Relaxed crystal structures

K2CoO3 (Cmce), relaxed in r2SCAN+U:
{"group": "Cmce", "cell": {"a": 5.715, "b": 11.295, "c": 12.596}, "sites": [["K", "8f", 0, 0.0567, 0.1422], ["K", "8f", 0, 0.1356, 0.5749], ["Co", "8f", 0, 0.2456, 0.3336], ["O", "8e", 0.25, 0.2812, 0.25], ["O", "8f", 0, 0.0936, 0.362], ["O", "8f", 0, 0.1634, 0.9457]]}

KCoO2 (P-3m1), relaxed in r2SCAN+U:
{"group": "P-3m1", "cell": {"a": 2.934, "c": 5.966}, "sites": [["K", "1a", 0, 0, 0], ["Co", "1b", 0, 0, 0.5], ["O", "2d", "1/3", "2/3", 0.3361]]}

K2O (Fm-3m), relaxed in r2SCAN+U:
{"group": "Fm-3m", "cell": {"a": 6.364}, "sites": [["O", "4a", 0, 0, 0], ["K", "8c", 0.25, 0.25, 0.25]]}

K3CoO2(O2) (Pmmm), relaxed in r2SCAN+U:
{"group": "Pmmm", "cell": {"a": 4.202, "b": 4.249, "c": 9.024}, "sites": [["Co", "1a", 0, 0, 0], ["K", "1c", 0, 0, 0.5], ["K", "2t", 0.5, 0.5, 0.2116], ["O", "2q", 0, 0, 0.1908], ["O", "2l", 0.3422, 0.5, 0.5]]}

K3CoO2(O2) (Pmmm), relaxed in HSE06:
{"group": "Pmmm", "cell": {"a": 4.272, "b": 4.266, "c": 9.085}, "sites": [["Co", "1a", 0, 0, 0], ["K", "1c", 0, 0, 0.5], ["K", "2t", 0.5, 0.5, 0.2114], ["O", "2q", 0, 0, 0.1883], ["O", "2l", 0.3469, 0.5, 0.5]]}

KCoO2 (R-3c), relaxed in r2SCAN+U:
{"group": "R-3c", "cell": {"a": 14.316, "c": 7.22}, "sites": [["K", "18e", 0.4376, 0, 0.25], ["Co", "18e", 0.1249, 0, 0.25], ["O", "18e", 0.2436, 0, 0.25], ["O", "18e", 0.8716, 0, 0.25]]}

K3CoO2(O2) (Pmma), relaxed in r2SCAN+U:
{"group": "Pmma", "cell": {"a": 8.198, "b": 9.266, "c": 4.09}, "sites": [["K", "2e", 0.25, 0, 0.4105], ["K", "4g", 0, 0.2806, 0], ["Co", "2f", 0.25, 0.5, 0.4858], ["O", "4i", 0.0519, 0, 0.873], ["O", "4k", 0.25, 0.315, 0.4766]]}

K3CoO2(O2) (Pmma), relaxed in HSE06:
{"group": "Pmma", "cell": {"a": 8.413, "b": 9.146, "c": 4.2}, "sites": [["K", "2e", 0.25, 0, 0.424], ["K", "4g", 0, 0.2882, 0], ["Co", "2f", 0.25, 0.5, 0.4754], ["O", "4i", 0.0522, 0, 0.8847], ["O", "4k", 0.25, 0.3129, 0.4618]]}
